Relaxed surfaces of Co19Ir5 (P-6m2)

Miller indices refer to the conventional cell with roughly a = 5.1 Å, c = 12.3 Å. A slab's termination, or an adsorbate's site, needn't be the most stable one. Unless it was free, the lattice is the bulk crystal's, which may come from another functional.

A (0001) slab (Co19Ir5, net moment 41 μB), relaxed in r2SCAN with the first 12 atoms held:
24
Lattice="5.1163 0 0 -2.5581 4.4308 0 0 0 24.5713" pbc="T T F"
Ir 2.558 1.477 5.903
Co 0 1.478 5.964
Co -1.278 3.692 5.964
Co 1.278 3.692 5.964
Co 1.248 0.72 7.887
Co 3.869 0.72 7.887
Co 0 2.954 7.893
Co 2.558 2.99 7.887
Co 0 1.458 9.948
Co -1.296 3.702 9.948
Co 1.296 3.702 9.948
Ir 2.558 1.477 9.983
Co 1.242 0.717 11.993
Co 3.874 0.717 11.993
Ir 0 2.954 12.014
Co 2.558 2.997 11.993
Co 0 1.446 14.14
Ir 2.558 1.477 14.088
Co -1.306 3.708 14.14
Co 1.306 3.708 14.14
Co 1.262 0.729 16.112
Co 3.854 0.729 16.112
Ir 0 2.954 16.148
Co 2.558 2.974 16.112

A (0001) slab with H added as an adsorbate (Co57HIr15, net moment 121.4 μB), relaxed in r2SCAN with the first 36 atoms held:
73
Lattice="0 8.8617 0 -7.6744 4.4308 0 0 0 24.5713" pbc="T T F"
Co -1.26 0.728 5.932
Ir -5.116 2.954 5.898
Co -2.558 2.975 5.932
Ir 0 2.954 5.898
Co -6.414 5.159 5.932
Co -3.819 5.159 5.932
Co -1.298 5.159 5.932
Co -5.116 7.406 5.932
Ir -2.558 7.385 5.898
Co 0 7.406 5.932
Co -6.377 9.589 5.932
Co -3.856 9.589 5.932
Co 0 1.447 7.908
Co -6.422 3.708 7.908
Co -3.811 3.708 7.908
Co -1.305 3.708 7.908
Co -2.558 5.877 7.908
Co -6.369 8.138 7.908
Co -3.864 8.138 7.908
Co -1.253 8.138 7.908
Co -5.116 10.308 7.908
Ir -2.558 1.477 7.951
Ir -5.116 5.908 7.951
Ir 0 5.908 7.951
Co -1.245 0.719 10.038
Ir -5.116 2.954 10.048
Co -2.558 2.994 10.038
Ir 0 2.954 10.048
Co -6.43 5.149 10.038
Co -3.803 5.149 10.038
Co -1.313 5.149 10.038
Co -5.116 7.424 10.038
Ir -2.558 7.385 10.048
Co 0 7.424 10.038
Co -6.361 9.58 10.038
Co -3.872 9.58 10.038
Ir -2.56 1.478 12.078
Co 0.001 1.454 12.081
Co -6.414 3.703 12.08
Co -3.819 3.702 12.09
Co -1.3 3.703 12.083
Ir -5.115 5.908 12.071
Co -2.559 5.887 12.082
Ir 0 5.907 12.071
Co -6.378 8.134 12.082
Co -3.857 8.137 12.083
Co -1.259 8.134 12.081
Co -5.116 10.318 12.09
Co -1.246 0.72 14.148
Co -6.429 5.15 14.148
Co -1.312 5.146 14.148
Co -7.67 7.389 14.141
Co -5.112 7.425 14.148
Co -2.559 7.379 14.141
Co 0 7.424 14.148
Co -5.122 2.957 14.158
Co -2.558 2.985 14.178
Co -3.807 5.14 14.16
Co -6.355 9.588 14.16
Co -3.864 9.585 14.178
Co -0.002 1.478 16.059
Co -6.413 3.703 16.075
Co -3.85 3.702 16.113
Co -1.265 3.698 16.075
Ir -5.121 5.909 16.128
Co -2.561 5.902 16.069
Ir -0.003 5.911 16.128
Co -6.392 8.129 16.069
Co -3.835 8.109 16.075
Co -1.281 8.124 16.059
Co -5.131 10.345 16.113
Ir -2.541 1.467 16.183
H -3.778 2.181 17.163

A (0001) slab with H added as an adsorbate (Co57HIr15, net moment 121.5 μB), relaxed in r2SCAN with the first 36 atoms held:
73
Lattice="0 8.8617 0 -7.6744 4.4308 0 0 0 24.5713" pbc="T T F"
Ir -2.558 1.477 5.903
Ir -5.116 5.908 5.903
Ir 0 5.908 5.903
Co 0 1.478 5.964
Co -6.395 3.692 5.964
Co -3.838 3.692 5.964
Co -1.278 3.692 5.964
Co -2.558 5.909 5.964
Co -6.396 8.123 5.964
Co -3.836 8.123 5.964
Co -1.28 8.123 5.964
Co -5.116 10.34 5.964
Co -1.248 0.72 7.887
Co -5.116 2.954 7.893
Co -2.558 2.99 7.887
Co 0 2.954 7.893
Co -6.427 5.151 7.887
Co -3.806 5.151 7.887
Co -1.31 5.151 7.887
Co -5.116 7.421 7.887
Co -2.558 7.385 7.893
Co 0 7.421 7.887
Co -6.364 9.582 7.887
Co -3.869 9.582 7.887
Co 0 1.458 9.948
Co -6.412 3.702 9.948
Co -3.821 3.702 9.948
Co -1.296 3.702 9.948
Co -2.558 5.889 9.948
Co -6.379 8.133 9.948
Co -3.854 8.133 9.948
Co -1.263 8.133 9.948
Co -5.116 10.32 9.948
Ir -2.558 1.477 9.983
Ir -5.116 5.908 9.983
Ir 0 5.908 9.983
Co -1.245 0.719 11.996
Ir -5.114 2.953 12.01
Co -2.557 2.996 11.991
Ir 0 2.956 12.01
Co -6.429 5.15 11.996
Co -3.801 5.148 11.991
Co -1.316 5.149 11.991
Co -5.117 7.427 11.991
Ir -2.56 7.384 12.01
Co 0 7.424 11.996
Co -6.358 9.58 11.991
Co -3.874 9.578 11.991
Co 0 1.446 14.134
Ir -2.55 1.472 14.096
Co -6.422 3.708 14.134
Co -3.806 3.705 14.124
Co -1.306 3.713 14.124
Ir -5.125 5.903 14.096
Co -2.563 5.874 14.124
Ir 0 5.918 14.096
Co -6.368 8.144 14.124
Co -3.869 8.136 14.124
Co -1.252 8.139 14.134
Co -5.112 10.305 14.124
Co -1.262 0.729 16.126
Ir -5.1 2.944 16.131
Co -2.551 2.971 16.097
Ir 0 2.973 16.131
Co -6.413 5.159 16.126
Co -3.826 5.155 16.097
Co -1.297 5.167 16.097
Co -5.123 7.401 16.097
Ir -2.575 7.375 16.131
Co 0 7.405 16.126
Co -6.377 9.598 16.097
Co -3.848 9.586 16.097
H 0 0 17.062

A (0001) slab with H added as an adsorbate (Co57HIr15, net moment 121 μB), relaxed in r2SCAN with the first 36 atoms held:
73
Lattice="0 8.8617 0 -7.6744 4.4308 0 0 0 24.5713" pbc="T T F"
Ir -2.558 1.477 5.903
Ir -5.116 5.908 5.903
Ir 0 5.908 5.903
Co 0 1.478 5.964
Co -6.395 3.692 5.964
Co -3.838 3.692 5.964
Co -1.278 3.692 5.964
Co -2.558 5.909 5.964
Co -6.396 8.123 5.964
Co -3.836 8.123 5.964
Co -1.28 8.123 5.964
Co -5.116 10.34 5.964
Co -1.248 0.72 7.887
Co -5.116 2.954 7.893
Co -2.558 2.99 7.887
Co 0 2.954 7.893
Co -6.427 5.151 7.887
Co -3.806 5.151 7.887
Co -1.31 5.151 7.887
Co -5.116 7.421 7.887
Co -2.558 7.385 7.893
Co 0 7.421 7.887
Co -6.364 9.582 7.887
Co -3.869 9.582 7.887
Co 0 1.458 9.948
Co -6.412 3.702 9.948
Co -3.821 3.702 9.948
Co -1.296 3.702 9.948
Co -2.558 5.889 9.948
Co -6.379 8.133 9.948
Co -3.854 8.133 9.948
Co -1.263 8.133 9.948
Co -5.116 10.32 9.948
Ir -2.558 1.477 9.983
Ir -5.116 5.908 9.983
Ir 0 5.908 9.983
Ir -5.116 2.954 12.012
Co -2.561 2.999 11.991
Ir 0 2.954 12.022
Co -6.433 5.144 11.991
Co -3.803 5.15 11.99
Co -1.32 5.149 11.991
Co -5.113 7.43 11.991
Ir -2.558 7.385 12.012
Co 0 7.424 11.99
Co -6.355 9.58 11.991
Co -3.871 9.58 11.99
Co -1.241 9.575 11.991
Ir -2.554 1.479 14.083
Co 0 1.452 14.136
Co -3.811 3.71 14.127
Co -1.301 3.705 14.136
Ir -5.12 5.91 14.083
Co -2.56 5.876 14.127
Ir 0 5.903 14.083
Co -6.374 8.136 14.136
Co -3.864 8.14 14.127
Co -1.251 8.137 14.127
Co -5.115 10.307 14.127
Co -6.424 12.568 14.127
Co -1.259 0.726 16.101
Ir -5.116 2.954 16.132
Co -2.559 2.978 16.101
Co -6.416 5.157 16.101
Co -3.823 5.161 16.096
Co -1.3 5.158 16.101
Co -5.116 7.409 16.101
Ir -2.558 7.385 16.132
Co 0 7.402 16.096
Co -6.374 9.589 16.101
Co -3.852 9.592 16.096
Ir 0 2.954 16.204
H 0 2.954 17.807

A (0001) slab with S added as an adsorbate (Co57Ir15S, net moment 121 μB), relaxed in r2SCAN with the first 36 atoms held:
73
Lattice="0 8.8617 0 -7.6744 4.4308 0 0 0 24.5713" pbc="T T F"
Ir -2.558 1.477 5.903
Ir -5.116 5.908 5.903
Ir 0 5.908 5.903
Co 0 1.478 5.964
Co -6.395 3.692 5.964
Co -3.838 3.692 5.964
Co -1.278 3.692 5.964
Co -2.558 5.909 5.964
Co -6.396 8.123 5.964
Co -3.836 8.123 5.964
Co -1.28 8.123 5.964
Co -5.116 10.34 5.964
Co -1.248 0.72 7.887
Co -5.116 2.954 7.893
Co -2.558 2.99 7.887
Co 0 2.954 7.893
Co -6.427 5.151 7.887
Co -3.806 5.151 7.887
Co -1.31 5.151 7.887
Co -5.116 7.421 7.887
Co -2.558 7.385 7.893
Co 0 7.421 7.887
Co -6.364 9.582 7.887
Co -3.869 9.582 7.887
Co 0 1.458 9.948
Co -6.412 3.702 9.948
Co -3.821 3.702 9.948
Co -1.296 3.702 9.948
Co -2.558 5.889 9.948
Co -6.379 8.133 9.948
Co -3.854 8.133 9.948
Co -1.263 8.133 9.948
Co -5.116 10.32 9.948
Ir -2.558 1.477 9.983
Ir -5.116 5.908 9.983
Ir 0 5.908 9.983
Co -1.244 0.719 11.998
Ir -5.118 2.956 12.007
Co -2.558 2.999 12.001
Ir -0.004 2.956 12.022
Co -6.438 5.148 11.988
Co -3.803 5.15 11.992
Co -1.318 5.146 12.001
Co -5.119 7.432 11.988
Ir -2.56 7.385 12.007
Co -0.001 7.428 11.985
Co -6.361 9.58 11.998
Co -3.875 9.58 11.985
Ir -2.56 1.484 14.087
Co -0.005 1.459 14.144
Co -6.432 3.713 14.114
Co -3.798 3.716 14.124
Ir -5.119 5.909 14.078
Co -2.559 5.862 14.124
Ir -0.007 5.906 14.087
Co -6.382 8.137 14.144
Co -3.873 8.145 14.114
Co -1.251 8.145 14.119
Co -5.121 10.303 14.119
Co -1.291 3.699 14.184
Co -6.407 5.155 16.091
Co -3.822 5.161 16.092
Co -5.11 7.402 16.091
Ir -2.565 7.398 16.113
Co 0 7.415 16.089
Co -6.358 9.598 16.093
Co -3.863 9.585 16.089
Co -1.259 9.569 16.093
Ir -5.131 11.816 16.113
Co -2.614 2.93 16.16
Co -1.286 5.23 16.16
Ir -7.623 7.355 16.236
S -1.397 3.761 17.799

A (0001) slab with S added as an adsorbate (Co57Ir15S, net moment 121.2 μB), relaxed in r2SCAN with the first 36 atoms held:
73
Lattice="0 8.8617 0 -7.6744 4.4308 0 0 0 24.5713" pbc="T T F"
Ir -2.558 1.477 5.903
Ir -5.116 5.908 5.903
Ir 0 5.908 5.903
Co 0 1.478 5.964
Co -6.395 3.692 5.964
Co -3.838 3.692 5.964
Co -1.278 3.692 5.964
Co -2.558 5.909 5.964
Co -6.396 8.123 5.964
Co -3.836 8.123 5.964
Co -1.28 8.123 5.964
Co -5.116 10.34 5.964
Co -1.248 0.72 7.887
Co -5.116 2.954 7.893
Co -2.558 2.99 7.887
Co 0 2.954 7.893
Co -6.427 5.151 7.887
Co -3.806 5.151 7.887
Co -1.31 5.151 7.887
Co -5.116 7.421 7.887
Co -2.558 7.385 7.893
Co 0 7.421 7.887
Co -6.364 9.582 7.887
Co -3.869 9.582 7.887
Co 0 1.458 9.948
Co -6.412 3.702 9.948
Co -3.821 3.702 9.948
Co -1.296 3.702 9.948
Co -2.558 5.889 9.948
Co -6.379 8.133 9.948
Co -3.854 8.133 9.948
Co -1.263 8.133 9.948
Co -5.116 10.32 9.948
Ir -2.558 1.477 9.983
Ir -5.116 5.908 9.983
Ir 0 5.908 9.983
Co -1.232 0.715 11.987
Ir -5.113 2.953 12.009
Co -2.557 2.998 11.982
Co -6.418 5.156 11.998
Co -3.805 5.152 12.008
Co -1.325 5.153 11.996
Ir -7.674 7.388 12.009
Co -5.116 7.421 12.008
Ir -2.56 7.384 12.026
Co -6.357 9.579 11.982
Co -3.875 9.568 11.996
Co -7.671 11.868 11.987
Ir -2.549 1.484 14.053
Co -6.422 3.718 14.11
Co -3.796 3.726 14.12
Co -1.302 3.716 14.098
Co -7.665 5.872 14.11
Ir -5.106 5.914 14.134
Co -6.346 8.143 14.12
Co -1.257 8.136 14.112
Ir -7.664 10.344 14.053
Co -5.107 10.307 14.098
Co -2.56 5.896 14.194
Co -3.848 8.128 14.194
Co -2.56 2.977 16.077
Ir -0.01 2.954 16.105
Co -6.46 5.132 16.104
Co -1.272 5.146 16.082
Co -0.004 7.405 16.075
Co -6.376 9.587 16.077
Co -3.854 9.617 16.082
Co -1.264 9.586 16.075
Ir -5.121 11.807 16.105
Co -3.844 5.133 16.215
Co -5.151 7.397 16.215
Ir -2.523 7.405 16.252
S -3.92 6.599 17.874

A (0001) slab with S added as an adsorbate (Co57Ir15S, net moment 121.1 μB), relaxed in r2SCAN with the first 36 atoms held:
73
Lattice="0 8.8617 0 -7.6744 4.4308 0 0 0 24.5713" pbc="T T F"
Co -1.26 0.728 5.932
Ir -5.116 2.954 5.898
Co -2.558 2.975 5.932
Ir 0 2.954 5.898
Co -6.414 5.159 5.932
Co -3.819 5.159 5.932
Co -1.298 5.159 5.932
Co -5.116 7.406 5.932
Ir -2.558 7.385 5.898
Co 0 7.406 5.932
Co -6.377 9.589 5.932
Co -3.856 9.589 5.932
Co 0 1.447 7.908
Co -6.422 3.708 7.908
Co -3.811 3.708 7.908
Co -1.305 3.708 7.908
Co -2.558 5.877 7.908
Co -6.369 8.138 7.908
Co -3.864 8.138 7.908
Co -1.253 8.138 7.908
Co -5.116 10.308 7.908
Ir -2.558 1.477 7.951
Ir -5.116 5.908 7.951
Ir 0 5.908 7.951
Co -1.245 0.719 10.038
Ir -5.116 2.954 10.048
Co -2.558 2.994 10.038
Ir 0 2.954 10.048
Co -6.43 5.149 10.038
Co -3.803 5.149 10.038
Co -1.313 5.149 10.038
Co -5.116 7.424 10.038
Ir -2.558 7.385 10.048
Co 0 7.424 10.038
Co -6.361 9.58 10.038
Co -3.872 9.58 10.038
Co 0 1.454 12.097
Co -6.415 3.704 12.097
Co -3.821 3.701 12.088
Co -1.298 3.703 12.075
Ir -5.123 5.904 12.081
Co -2.562 5.882 12.078
Ir -0.002 5.909 12.066
Co -6.38 8.134 12.088
Co -3.861 8.133 12.078
Co -1.263 8.132 12.086
Co -5.116 10.317 12.075
Ir -2.558 10.336 12.066
Co -5.122 2.961 14.143
Co -2.559 2.99 14.143
Co -1.318 5.147 14.134
Co -7.671 7.376 14.143
Co -2.553 7.388 14.142
Co -6.364 9.581 14.143
Co -3.876 9.577 14.134
Co -1.235 0.718 14.153
Co -6.412 5.16 14.212
Co -3.817 5.152 14.157
Co -5.121 7.41 14.157
Co -7.67 11.864 14.153
Co -3.827 3.68 16.059
Co -1.283 3.69 16.056
Co -2.549 5.911 16.056
Ir -0.01 5.889 16.114
Co -6.401 8.138 16.059
Co -3.83 8.129 16.056
Co -1.285 8.12 16.07
Co -5.121 10.336 16.056
Ir -2.579 10.339 16.114
Co -0.058 1.504 16.155
Ir -5.051 5.945 16.219
Co -6.401 12.49 16.155
S -6.471 5.126 17.799
